Relaxed structures from a DFT study of an O vacancy near the interface of amorphous Al2O3 on bixbyite In2O3(001)

They can include metastable forms and reference structures, such as a clean host or a free molecule. Learned potentials proposed many of the starting structures, and made any amorphous part.

A reaction's end (Al44HIn48O137, charge +1), relaxed in r2SCAN:
230
Lattice="10.1571 0 0 0 10.1571 0 0 0 26.5713" pbc="T T T"
O 6.516 4.063 0.094
O 1.978 4.535 0.262
O 3.899 9.491 0.337
In 2.698 7.786 0.93
In 0.229 9.843 1.04
In 7.896 2.718 1.093
In 0.101 4.988 1.056
In 7.613 7.776 1.123
In 5.31 0.596 1.23
In 2.724 2.807 1.216
In 5.363 5.457 1.245
O 9.339 1.262 2.072
O 1.218 6.457 2.13
O 6.33 9.123 2.124
O 4.222 4.056 2.208
O 4.026 6.819 2.332
O 1.742 9.193 2.394
O 3.689 1.366 2.531
O 8.764 4.158 2.461
O 6.811 6.364 2.511
O 9.092 8.679 2.451
O 6.529 1.769 2.608
O 1.401 3.656 2.67
In 7.854 0.149 3.296
In 2.675 5.274 3.293
In 0.509 7.795 3.625
In 5.543 7.791 3.65
In 4.946 2.709 3.737
In 10.003 2.7 3.65
In 2.689 0.188 3.963
In 7.827 5.261 4.032
O 4.038 8.769 4.744
O 8.775 1.298 4.846
O 1.381 1.74 4.815
O 6.472 3.719 4.801
O 9.139 6.848 4.79
O 6.827 9.227 4.844
O 3.688 4.181 4.883
O 1.764 6.395 4.876
O 9.244 4.071 5.237
O 6.359 6.482 5.223
O 1.28 9.146 5.19
O 4.129 1.376 5.265
In 0.192 0.535 6.191
In 2.719 2.749 6.194
In 7.815 2.735 6.184
In 5.253 4.946 6.199
In 0.191 5.633 6.197
In 2.707 7.828 6.187
In 7.796 7.819 6.189
In 5.265 10.007 6.179
O 6.385 1.4 7.15
O 1.304 4.103 7.18
O 4.144 6.495 7.174
O 9.24 9.156 7.178
O 6.847 4.176 7.524
O 3.68 9.243 7.538
O 1.748 1.327 7.569
O 9.152 1.773 7.61
O 4.059 3.727 7.641
O 8.784 6.412 7.55
O 6.457 8.797 7.612
O 1.384 6.891 7.654
In 7.812 0.203 8.355
In 2.729 5.312 8.382
In 0.522 2.758 8.713
In 5.632 2.763 8.703
In 4.918 7.828 8.723
In 10.001 7.83 8.762
In 2.728 0.215 9.079
In 7.812 5.289 9.062
O 4.093 1.776 9.823
O 6.473 6.87 9.829
O 6.894 1.35 9.895
O 9.159 3.709 9.856
O 1.737 4.225 9.93
O 8.767 9.263 9.939
O 3.681 6.425 9.957
O 1.373 8.816 10.004
O 1.307 1.425 10.34
O 6.407 4.102 10.277
O 9.244 6.48 10.329
O 4.141 9.194 10.307
In 5.36 0.554 11.18
In 2.758 2.83 11.177
In 7.818 2.771 11.275
In 0.168 4.921 11.288
In 5.305 5.644 11.254
In 2.765 7.848 11.306
In 7.803 7.808 11.29
In 0.113 10.087 11.269
O 4.201 4.065 12.166
O 6.384 9.165 12.191
O 1.278 6.513 12.35
O 9.191 1.401 12.384
O 3.727 1.359 12.536
H 3.074 0.623 12.575
O 6.446 1.838 12.622
O 8.79 4.152 12.63
O 6.834 6.392 12.607
O 1.398 3.679 12.687
O 4.059 6.882 12.685
O 9.279 8.783 12.668
In 7.717 0.133 13.436
In 2.762 5.28 13.373
In 10.06 2.741 13.911
In 4.958 2.758 13.851
In 0.319 7.536 13.924
In 5.535 7.724 13.954
In 7.808 5.241 14.158
In 2.384 9.891 14.391
O 3.718 4.144 14.796
O 8.798 6.922 14.915
O 6.982 8.95 14.869
O 0.975 1.342 15.114
O 6.677 3.526 15.106
O 4.148 8.913 15.074
O 8.6 1.074 15.232
O 5.701 1.21 15.184
O 6.017 6.056 15.22
O 2.051 6.246 15.231
O 9.31 4.128 15.31
O 0.955 8.784 15.508
Al 7.169 1.938 15.801
Al 7.942 8.059 15.991
Al 4.714 0.079 16.102
Al 10.016 0.169 16.144
O 3.231 1.016 16.259
Al 6.006 4.703 16.3
Al 3.004 4.836 16.286
O 1.538 3.797 16.402
Al 1.857 2.015 16.735
Al 10.148 4.701 16.735
Al 1.622 7.198 16.733
O 9.056 9.036 16.987
O 4.587 4.032 17.109
O 0.052 6.429 17.203
O 6.988 7.529 17.347
O 7.449 4.826 17.401
O 0.565 1.034 17.57
O 7.236 2.023 17.555
O 2.804 6.04 17.631
O 5.557 9.855 17.576
O 1.421 8.435 18.044
O 9.725 3.866 18.323
Al 7.964 3.404 18.439
Al 7.57 6.276 18.414
Al 9.825 8.123 18.41
O 2.415 2.737 18.457
Al 4.135 3.159 18.575
Al 5.817 8.248 18.586
Al 6.469 0.769 18.724
O 4.101 7.939 18.953
Al 0.731 0.68 19.314
O 4.97 1.763 19.37
Al 1.07 3.559 19.36
Al 3.306 6.164 19.405
O 6.189 6.561 19.41
Al 2.576 8.682 19.36
O 8.873 6.928 19.46
O 6.786 9.365 19.606
O 9.718 9.509 19.646
O 6.895 3.884 19.724
O 4.257 4.528 19.662
O 2.434 0.234 19.767
O 7.687 1.422 20.014
O 0.293 2.173 20.201
O 1.845 4.87 20.233
O 2.092 7.3 20.318
Al 5.929 5.296 20.611
Al 8.202 9.819 20.675
Al 3.926 0.986 20.778
Al 6.492 2.546 20.926
O 4.281 6.234 21.221
Al 8.556 6.768 21.273
Al 3.702 4.219 21.439
O 3.101 2.46 21.511
Al 9.281 2.259 21.606
O 5.54 1.204 21.732
O 7.302 5.655 21.74
Al 1.651 6.145 21.655
O 5.449 3.923 21.799
O 7.884 8.356 21.808
O 3.737 9.479 21.769
O 9.151 0.527 22.028
O 10.042 6.101 22.014
O 7.767 2.94 22.099
Al 3.987 7.7 22.194
O 0.156 3.379 22.536
O 2.491 4.665 22.683
Al 1.838 2.843 22.823
O 1.491 0.96 22.932
O 2.4 7.338 22.871
Al 6.944 4.229 23.088
Al 2.934 10.141 23.2
Al 0.007 0.065 23.399
Al 9.953 4.948 23.42
Al 6.942 8.285 23.356
Al 5.735 1.179 23.479
O 5.217 7.733 23.489
O 0.114 8.562 23.948
O 6.904 10.016 23.986
O 4.109 0.921 24.112
O 6.177 2.724 24.157
O 8.431 4.656 24.179
O 6.126 5.387 24.169
O 7.952 7.36 24.439
Al 1.761 7.707 24.546
O 1.695 3.138 24.604
O 0.862 5.864 24.568
O 2.496 9.356 24.663
O 9.509 1.056 24.779
Al 4.838 6.37 24.883
Al 2.34 4.868 25.144
O 4.118 4.597 25.296
Al 7.487 5.775 25.277
Al 7.938 0.361 25.368
Al 9.452 7.768 25.388
O 3.146 6.824 25.453
Al 0.489 2.253 25.568
Al 5.29 3.294 25.561
Al 3.245 0.485 25.742
O 6.028 6.754 26.282
O 0.883 8.074 26.322
O 8.62 9.153 26.295
O 4.246 2.027 26.42
O 1.614 1.178 26.526
O 6.968 1.193 26.512
O 9.618 3.243 26.544
O 8.801 6.343 26.545

A reaction's end (Al44HIn48O137, charge +1), relaxed in r2SCAN:
230
Lattice="10.1571 0 0 0 10.1571 0 0 0 26.5713" pbc="T T T"
O 6.496 4.033 0.118
O 1.97 4.526 0.266
O 3.887 9.479 0.34
In 2.687 7.775 0.937
In 7.884 2.7 1.105
In 0.089 4.97 1.064
In 7.605 7.761 1.126
In 0.221 9.836 1.05
In 5.299 0.579 1.237
In 2.712 2.792 1.222
In 5.354 5.439 1.246
O 9.324 1.246 2.086
O 1.204 6.442 2.134
O 6.316 9.102 2.13
O 4.207 4.04 2.22
O 4.013 6.8 2.33
O 1.726 9.174 2.406
O 3.671 1.344 2.539
O 8.75 4.141 2.472
O 6.8 6.346 2.517
O 9.079 8.663 2.457
O 6.514 1.745 2.618
O 1.383 3.635 2.675
In 7.835 0.126 3.308
In 2.661 5.252 3.298
In 0.486 7.77 3.634
In 4.925 2.684 3.747
In 9.986 2.678 3.665
In 5.527 7.766 3.658
In 2.669 0.162 3.978
In 7.803 5.234 4.046
O 1.355 1.708 4.83
O 6.45 3.688 4.812
O 9.116 6.823 4.803
O 4.014 8.734 4.756
O 8.754 1.267 4.862
O 3.662 4.149 4.896
O 1.738 6.362 4.879
O 6.806 9.199 4.856
O 6.331 6.451 5.235
O 1.252 9.114 5.206
O 4.106 1.344 5.274
O 9.218 4.038 5.252
In 0.16 0.498 6.212
In 2.692 2.715 6.206
In 7.786 2.696 6.203
In 5.226 4.909 6.214
In 0.169 5.596 6.207
In 2.678 7.785 6.198
In 7.769 7.79 6.204
In 5.24 9.974 6.193
O 6.353 1.362 7.173
O 1.276 4.062 7.2
O 4.105 6.446 7.19
O 9.205 9.125 7.221
O 6.809 4.128 7.534
O 3.643 9.21 7.545
O 1.722 1.286 7.581
O 9.12 1.733 7.637
O 8.752 6.374 7.553
O 6.429 8.763 7.633
O 4.028 3.677 7.659
O 1.357 6.84 7.665
In 7.775 0.171 8.402
In 2.693 5.251 8.421
In 0.509 2.711 8.737
In 5.58 2.708 8.732
In 4.868 7.795 8.721
In 9.971 7.78 8.776
In 2.678 0.169 9.094
In 7.784 5.24 9.055
O 6.416 6.819 9.807
O 6.809 1.288 9.928
O 4.016 1.736 9.88
O 9.13 3.663 9.859
O 1.722 4.136 9.979
O 3.641 6.391 9.969
O 1.325 8.765 9.996
O 8.751 9.227 10.012
O 6.38 4.067 10.271
O 9.198 6.428 10.33
O 4.103 9.153 10.312
O 1.239 1.368 10.361
In 7.792 2.722 11.243
In 5.264 5.59 11.25
In 7.702 7.777 11.223
In 5.204 0.555 11.268
In 2.693 2.686 11.308
In 0.144 4.867 11.293
In 2.73 7.819 11.311
In 0.117 10.016 11.344
O 4.148 4.029 12.149
O 6.36 9.197 12.213
O 1.295 6.423 12.328
O 9.102 1.271 12.421
O 6.35 1.933 12.577
O 8.777 4.065 12.642
O 6.813 6.367 12.586
O 1.359 3.63 12.745
O 4.057 6.875 12.693
O 9.226 8.451 12.748
O 3.639 1.294 12.78
In 2.785 5.224 13.336
In 7.446 0.361 13.529
H 8.564 8.438 13.487
In 4.861 2.7 13.902
In 10.052 2.662 13.95
In 5.54 7.748 13.926
In 2.455 9.973 13.887
In 0.532 7.383 14.028
In 7.821 5.223 14.128
O 7.235 8.815 14.69
O 3.811 4.25 14.809
O 8.927 6.811 14.938
O 4.182 9.142 14.899
O 1.18 1.298 15.037
O 5.97 1.133 15.119
O 6.652 3.557 15.105
O 8.738 1.145 15.221
O 6.091 6.141 15.237
O 2.087 6.275 15.219
O 9.281 4.046 15.362
O 1.133 8.818 15.431
Al 7.324 2.049 15.82
Al 8.065 7.998 15.97
Al 0.053 0.126 16.068
Al 4.757 0.206 16.058
O 3.544 1.418 16.346
Al 6.022 4.761 16.288
Al 3.05 4.873 16.295
O 1.575 3.84 16.364
Al 1.965 2.071 16.702
Al 0.015 4.717 16.724
Al 1.691 7.251 16.739
O 9.179 9.027 16.905
O 4.62 4.119 17.127
O 0.124 6.452 17.202
O 7.072 7.582 17.339
O 7.474 4.864 17.394
O 0.689 1.04 17.5
O 5.591 9.873 17.52
O 7.283 2.063 17.563
O 2.857 6.095 17.619
O 1.467 8.479 18.041
O 9.752 3.908 18.323
Al 7.994 3.453 18.442
Al 7.601 6.309 18.411
Al 9.87 8.143 18.392
O 2.421 2.8 18.46
Al 4.154 3.163 18.536
Al 5.848 8.281 18.553
Al 6.488 0.795 18.701
O 4.136 7.982 18.945
Al 0.771 0.712 19.26
O 4.998 1.784 19.36
Al 1.086 3.591 19.367
Al 3.356 6.193 19.404
O 6.202 6.58 19.378
Al 2.612 8.712 19.37
O 8.907 6.955 19.452
O 6.811 9.391 19.574
O 9.738 9.55 19.596
O 6.921 3.909 19.724
O 4.277 4.532 19.652
O 2.465 0.268 19.753
O 7.702 1.439 20.015
O 0.301 2.185 20.167
O 1.87 4.893 20.243
O 2.119 7.321 20.308
Al 5.943 5.313 20.595
Al 8.226 9.84 20.651
Al 3.943 1.006 20.77
Al 6.501 2.561 20.917
O 4.304 6.261 21.197
Al 8.575 6.786 21.266
Al 3.708 4.222 21.42
O 3.11 2.467 21.507
Al 9.288 2.266 21.579
Al 1.669 6.16 21.646
O 5.55 1.218 21.727
O 7.313 5.679 21.727
O 5.46 3.939 21.79
O 7.898 8.376 21.788
O 3.744 9.491 21.759
O 9.173 0.534 22.009
O 10.059 6.116 22.005
O 7.777 2.949 22.095
Al 4.002 7.713 22.189
O 0.169 3.391 22.506
O 2.513 4.672 22.682
Al 1.847 2.854 22.82
O 1.499 0.971 22.935
O 2.415 7.346 22.863
Al 6.949 4.234 23.082
Al 2.943 10.15 23.194
Al 6.952 8.296 23.34
Al 0.013 0.075 23.393
Al 9.967 4.954 23.407
Al 5.743 1.186 23.474
O 5.23 7.74 23.483
O 0.122 8.57 23.945
O 6.913 10.023 23.976
O 4.118 0.924 24.111
O 6.18 2.731 24.158
O 8.441 4.667 24.166
O 6.133 5.393 24.163
O 7.962 7.374 24.427
Al 1.769 7.708 24.538
O 1.681 3.15 24.6
O 0.87 5.873 24.559
O 2.507 9.354 24.653
O 9.505 1.059 24.773
Al 4.843 6.366 24.884
Al 2.343 4.874 25.151
O 4.124 4.593 25.305
Al 7.5 5.794 25.258
Al 7.938 0.359 25.368
O 3.148 6.818 25.448
Al 9.46 7.775 25.386
Al 0.483 2.254 25.567
Al 5.285 3.277 25.569
Al 3.243 0.478 25.741
O 6.035 6.743 26.284
O 0.888 8.077 26.32
O 8.622 9.152 26.299
O 4.236 2.013 26.424
O 1.607 1.174 26.523
O 6.958 1.178 26.514
O 8.803 6.343 26.537
O 9.605 3.23 26.551

A reaction's end (Al44HIn48O137, charge +1), relaxed in r2SCAN:
230
Lattice="10.1571 0 0 0 10.1571 0 0 0 26.5713" pbc="T T T"
O 6.517 4.047 0.103
O 1.979 4.538 0.259
O 3.893 9.473 0.337
In 2.686 7.775 0.932
In 0.225 9.837 1.05
In 7.894 2.706 1.101
In 0.099 4.974 1.061
In 7.614 7.763 1.127
In 5.301 0.582 1.237
In 2.72 2.802 1.216
In 5.357 5.444 1.237
O 9.331 1.254 2.078
O 1.209 6.45 2.13
O 6.324 9.109 2.119
O 4.216 4.046 2.212
O 4.018 6.805 2.319
O 1.734 9.181 2.397
O 3.676 1.354 2.531
O 8.756 4.149 2.465
O 6.802 6.351 2.508
O 9.086 8.671 2.454
O 6.519 1.757 2.611
O 1.388 3.647 2.666
In 7.842 0.139 3.303
In 2.668 5.263 3.296
In 0.497 7.782 3.633
In 5.529 7.778 3.647
In 4.934 2.697 3.744
In 9.991 2.691 3.66
In 2.674 0.176 3.97
In 7.809 5.246 4.037
O 4.019 8.748 4.742
O 1.364 1.727 4.82
O 6.457 3.705 4.812
O 9.123 6.832 4.788
O 6.806 9.215 4.838
O 8.757 1.289 4.853
O 3.673 4.167 4.889
O 1.749 6.379 4.874
O 9.226 4.055 5.244
O 6.335 6.465 5.221
O 1.264 9.133 5.195
O 4.11 1.361 5.263
In 0.171 0.521 6.2
In 2.701 2.736 6.2
In 7.795 2.723 6.202
In 5.235 4.93 6.213
In 0.175 5.613 6.2
In 2.688 7.807 6.197
In 7.772 7.805 6.184
In 5.241 9.991 6.18
O 6.348 1.393 7.16
O 1.287 4.085 7.19
O 4.121 6.473 7.191
O 9.205 9.145 7.165
O 6.819 4.156 7.543
O 8.75 6.389 7.541
O 3.655 9.235 7.534
O 1.732 1.314 7.572
O 9.131 1.757 7.623
O 6.429 8.778 7.603
O 4.04 3.702 7.652
O 1.361 6.857 7.651
In 7.761 0.2 8.355
In 2.709 5.281 8.41
In 0.515 2.741 8.728
In 5.596 2.748 8.741
In 4.89 7.826 8.728
In 9.964 7.807 8.738
In 2.712 0.215 9.085
In 7.78 5.279 9.072
O 6.433 6.859 9.839
O 6.839 1.331 9.922
O 4.043 1.788 9.895
O 9.137 3.692 9.857
O 1.334 8.809 9.935
O 8.707 9.241 9.902
O 1.74 4.166 9.959
O 3.652 6.423 9.971
O 1.271 1.409 10.35
O 6.377 4.103 10.302
O 9.207 6.465 10.317
O 4.125 9.198 10.294
In 0.054 10.061 11.188
In 5.259 0.588 11.267
In 2.714 2.762 11.31
In 7.803 2.762 11.274
In 0.164 4.909 11.265
In 5.267 5.647 11.28
In 7.75 7.81 11.275
In 2.724 7.856 11.281
O 4.151 4.106 12.221
O 6.326 9.175 12.215
O 1.272 6.486 12.281
O 9.213 1.373 12.406
O 6.45 1.865 12.633
O 8.78 4.155 12.63
O 6.802 6.408 12.626
O 9.239 8.741 12.589
O 3.668 1.368 12.74
O 1.388 3.735 12.74
O 4.046 6.926 12.719
In 7.671 0.174 13.417
In 2.738 5.355 13.434
In 2.647 9.859 13.615
In 4.893 2.772 13.846
In 10.054 2.792 13.925
In 0.28 7.453 13.867
In 5.521 7.784 13.979
H 0.196 9.855 13.991
In 7.785 5.265 14.145
O 0.506 9.375 14.775
O 3.765 4.306 14.865
O 8.798 6.914 14.94
O 7.005 8.989 14.862
O 4.065 9.143 14.978
O 6.647 3.594 15.087
O 1.864 6.662 15.103
O 8.59 1.2 15.199
O 5.706 1.251 15.166
O 1.046 1.569 15.189
O 9.288 4.165 15.327
O 6.019 6.148 15.286
Al 7.141 2.012 15.779
Al 8.003 8.121 15.962
Al 4.63 0.234 16.124
Al 9.998 0.383 16.092
Al 6.043 4.759 16.312
O 1.553 3.92 16.43
Al 3.17 4.623 16.467
O 3.433 1.398 16.609
Al 1.854 2.096 16.758
Al 10.108 4.699 16.761
Al 1.702 7.006 16.827
O 9.202 9.073 16.89
O 4.708 3.976 17.18
O 0.086 6.407 17.267
O 7.494 4.846 17.404
O 7.104 7.595 17.356
O 7.235 2.033 17.539
O 5.559 9.852 17.527
O 0.571 1.091 17.586
O 2.93 5.978 17.604
O 1.495 8.442 17.865
Al 9.871 8.152 18.346
Al 7.96 3.4 18.442
O 9.716 3.868 18.35
Al 7.621 6.306 18.402
O 2.377 2.843 18.502
Al 5.846 8.261 18.529
Al 4.135 3.054 18.582
Al 6.474 0.759 18.694
O 4.129 7.941 18.899
Al 0.751 0.719 19.317
O 6.184 6.529 19.338
Al 2.596 8.694 19.257
O 4.986 1.713 19.4
Al 1.046 3.6 19.41
Al 3.407 6.182 19.425
O 8.905 6.968 19.452
O 6.809 9.357 19.57
O 9.764 9.515 19.602
O 2.448 0.228 19.73
O 6.888 3.859 19.72
O 4.26 4.482 19.664
O 7.695 1.409 19.993
O 0.299 2.186 20.226
O 2.089 7.313 20.218
O 1.849 4.889 20.272
Al 5.949 5.272 20.574
Al 8.225 9.819 20.644
Al 3.948 0.959 20.795
Al 6.504 2.523 20.925
O 4.296 6.271 21.167
Al 8.571 6.783 21.257
Al 3.708 4.188 21.432
O 3.113 2.434 21.518
Al 9.301 2.261 21.631
Al 1.657 6.176 21.611
O 5.561 1.193 21.749
O 7.316 5.66 21.699
O 5.461 3.926 21.798
O 7.893 8.367 21.791
O 3.744 9.488 21.767
O 9.17 0.519 22.011
O 10.055 6.118 22
O 7.779 2.936 22.094
Al 4.007 7.713 22.185
O 0.176 3.392 22.544
O 2.535 4.657 22.698
Al 1.858 2.849 22.838
O 2.403 7.351 22.822
O 1.493 0.963 22.94
Al 6.946 4.227 23.079
Al 2.938 10.147 23.201
Al 6.955 8.291 23.345
Al 0.011 0.06 23.397
Al 9.964 4.965 23.408
Al 5.744 1.176 23.494
O 5.231 7.735 23.474
O 0.122 8.557 23.941
O 6.915 10.014 23.988
O 4.114 0.919 24.117
O 6.135 5.394 24.149
O 6.184 2.726 24.16
O 8.438 4.666 24.16
O 7.964 7.366 24.428
Al 1.767 7.695 24.521
O 1.707 3.135 24.615
O 0.876 5.871 24.551
O 2.508 9.341 24.651
O 9.509 1.055 24.77
Al 4.848 6.359 24.88
Al 2.358 4.872 25.142
O 4.14 4.59 25.322
Al 7.496 5.784 25.262
Al 7.943 0.357 25.374
O 3.15 6.807 25.416
Al 9.461 7.767 25.389
Al 0.491 2.249 25.567
Al 5.298 3.272 25.576
Al 3.242 0.471 25.745
O 6.036 6.744 26.274
O 0.893 8.069 26.314
O 8.629 9.149 26.297
O 4.243 2.011 26.425
O 1.611 1.166 26.522
O 6.962 1.185 26.511
O 9.616 3.233 26.543
O 8.806 6.34 26.535

A reaction's end (Al44HIn48O137, charge +1), relaxed in r2SCAN:
230
Lattice="10.1571 0 0 0 10.1571 0 0 0 26.5713" pbc="T T T"
O 6.5 4.036 0.117
O 1.971 4.532 0.261
O 3.885 9.477 0.341
In 2.683 7.775 0.938
In 7.883 2.701 1.107
In 0.091 4.97 1.067
In 7.606 7.763 1.129
In 0.218 9.839 1.054
In 5.295 0.58 1.24
In 2.711 2.798 1.221
In 5.351 5.439 1.244
O 9.321 1.25 2.087
O 1.201 6.446 2.135
O 6.314 9.105 2.126
O 4.205 4.044 2.222
O 4.01 6.802 2.327
O 1.724 9.177 2.405
O 3.665 1.349 2.538
O 8.746 4.145 2.472
O 6.795 6.349 2.515
O 9.077 8.668 2.459
O 6.508 1.751 2.618
O 1.378 3.641 2.673
In 7.831 0.132 3.31
In 2.657 5.257 3.302
In 0.484 7.775 3.638
In 9.979 2.686 3.668
In 5.519 7.772 3.653
In 4.92 2.689 3.75
In 2.661 0.169 3.977
In 7.795 5.238 4.044
O 1.348 1.718 4.832
O 6.443 3.695 4.817
O 9.109 6.825 4.797
O 4.006 8.739 4.754
O 6.793 9.207 4.846
O 8.743 1.282 4.863
O 3.657 4.155 4.9
O 1.734 6.37 4.88
O 6.321 6.455 5.229
O 1.25 9.125 5.205
O 4.094 1.35 5.272
O 9.21 4.046 5.253
In 0.153 0.512 6.211
In 2.684 2.723 6.211
In 7.777 2.712 6.21
In 5.22 4.916 6.222
In 0.16 5.604 6.206
In 2.674 7.796 6.204
In 7.756 7.795 6.192
In 5.225 9.979 6.188
O 6.33 1.379 7.167
O 1.268 4.073 7.199
O 4.102 6.457 7.196
O 9.186 9.136 7.176
O 6.797 4.139 7.549
O 1.712 1.304 7.59
O 9.111 1.745 7.638
O 8.735 6.379 7.55
O 6.409 8.765 7.611
O 3.638 9.222 7.552
O 4.019 3.681 7.668
O 1.344 6.848 7.657
In 7.738 0.187 8.369
In 2.687 5.263 8.416
In 0.493 2.735 8.743
In 4.871 7.81 8.737
In 9.948 7.799 8.744
In 5.569 2.721 8.754
In 2.686 0.194 9.101
In 7.765 5.264 9.073
O 6.42 6.845 9.839
O 6.795 1.301 9.931
O 4.018 1.754 9.93
O 9.116 3.691 9.864
O 8.689 9.223 9.914
O 1.713 4.16 9.976
O 3.628 6.406 9.965
O 1.307 8.791 9.956
O 6.36 4.086 10.293
O 9.202 6.461 10.332
O 4.087 9.171 10.324
O 1.249 1.387 10.366
In 0.028 10.056 11.207
In 5.212 0.548 11.309
In 2.683 2.728 11.328
In 7.766 2.743 11.264
In 0.139 4.915 11.289
In 5.25 5.626 11.267
In 2.699 7.831 11.288
In 7.743 7.795 11.285
O 4.143 4.062 12.176
O 6.325 9.153 12.218
O 9.165 1.392 12.358
O 1.239 6.517 12.381
O 6.413 1.828 12.63
O 8.737 4.149 12.625
O 6.789 6.392 12.615
O 9.223 8.778 12.624
H 1.954 9.252 12.592
O 1.347 3.721 12.725
O 4.02 6.896 12.684
O 3.583 1.32 12.823
In 7.689 0.144 13.424
In 2.741 5.3 13.393
In 4.906 2.737 13.851
In 9.982 2.783 13.89
In 0.332 7.626 13.913
In 5.503 7.761 13.939
In 7.802 5.287 14.15
In 2.537 0.133 14.276
O 3.753 4.204 14.807
O 8.837 6.945 14.912
O 6.981 8.971 14.87
O 4.13 9.06 14.957
O 1.05 1.543 15.072
O 6.68 3.575 15.085
O 0.955 9.141 15.146
O 5.767 1.238 15.195
O 8.646 1.153 15.177
O 9.298 4.166 15.325
O 6.029 6.129 15.262
O 2.13 6.331 15.287
Al 7.213 2.004 15.78
Al 10.082 0.242 16.03
Al 7.977 8.094 15.964
Al 4.749 0.126 16.083
O 3.302 1.142 16.24
Al 6.03 4.737 16.292
Al 3.072 4.848 16.307
O 1.567 3.883 16.433
Al 1.889 2.098 16.717
Al 10.149 4.72 16.738
Al 1.726 7.08 16.851
O 9.159 9.06 16.887
O 4.631 4.041 17.118
O 0.099 6.444 17.22
O 7.474 4.854 17.402
O 7.066 7.588 17.361
O 0.61 1.071 17.507
O 7.275 2.045 17.541
O 5.565 9.869 17.565
O 2.892 6.004 17.699
O 1.482 8.458 17.953
O 9.745 3.895 18.333
Al 9.857 8.156 18.342
Al 7.986 3.425 18.438
Al 7.601 6.305 18.409
O 2.44 2.767 18.459
Al 4.164 3.173 18.579
Al 5.85 8.274 18.574
Al 6.494 0.792 18.705
O 4.134 7.97 18.952
Al 0.759 0.717 19.256
Al 2.594 8.699 19.327
O 4.994 1.773 19.365
Al 1.096 3.584 19.366
O 6.2 6.565 19.385
O 8.907 6.964 19.442
Al 3.403 6.201 19.451
O 6.818 9.389 19.587
O 9.752 9.536 19.582
O 2.452 0.248 19.733
O 6.913 3.89 19.723
O 4.294 4.532 19.68
O 7.713 1.439 20.004
O 0.313 2.184 20.177
O 1.883 4.862 20.275
O 2.099 7.309 20.275
Al 5.958 5.298 20.604
Al 8.24 9.831 20.648
Al 3.943 0.991 20.77
Al 6.511 2.551 20.925
O 4.303 6.274 21.203
Al 8.582 6.785 21.255
Al 3.712 4.209 21.443
O 3.115 2.456 21.513
Al 9.3 2.267 21.586
Al 1.668 6.16 21.639
O 5.556 1.212 21.728
O 7.327 5.671 21.724
O 5.468 3.936 21.805
O 7.908 8.372 21.789
O 3.742 9.497 21.762
O 9.182 0.531 22.002
O 10.062 6.114 22.001
O 7.785 2.942 22.099
Al 4.005 7.724 22.2
O 0.175 3.395 22.513
O 2.53 4.667 22.709
Al 1.85 2.853 22.831
O 2.41 7.351 22.848
O 1.496 0.974 22.939
Al 6.954 4.226 23.092
Al 2.941 0.001 23.196
Al 6.96 8.294 23.34
Al 0.012 0.073 23.395
Al 9.965 4.958 23.408
Al 5.745 1.183 23.478
O 5.236 7.743 23.484
O 0.122 8.57 23.945
O 6.917 10.021 23.976
O 4.119 0.927 24.113
O 6.184 2.727 24.162
O 8.443 4.664 24.171
O 6.137 5.394 24.16
O 7.966 7.371 24.429
Al 1.768 7.706 24.532
O 1.684 3.145 24.608
O 0.87 5.875 24.555
O 2.51 9.352 24.649
O 9.503 1.061 24.771
Al 4.847 6.362 24.886
Al 2.349 4.874 25.144
O 4.131 4.591 25.315
Al 7.5 5.793 25.263
Al 7.938 0.359 25.372
O 3.15 6.814 25.434
Al 9.461 7.774 25.389
Al 0.482 2.252 25.57
Al 5.289 3.272 25.575
Al 3.241 0.476 25.744
O 6.036 6.742 26.282
O 0.891 8.077 26.317
O 8.624 9.153 26.3
O 4.235 2.012 26.427
O 1.605 1.171 26.524
O 6.955 1.18 26.514
O 8.804 6.344 26.54
O 9.606 3.23 26.553
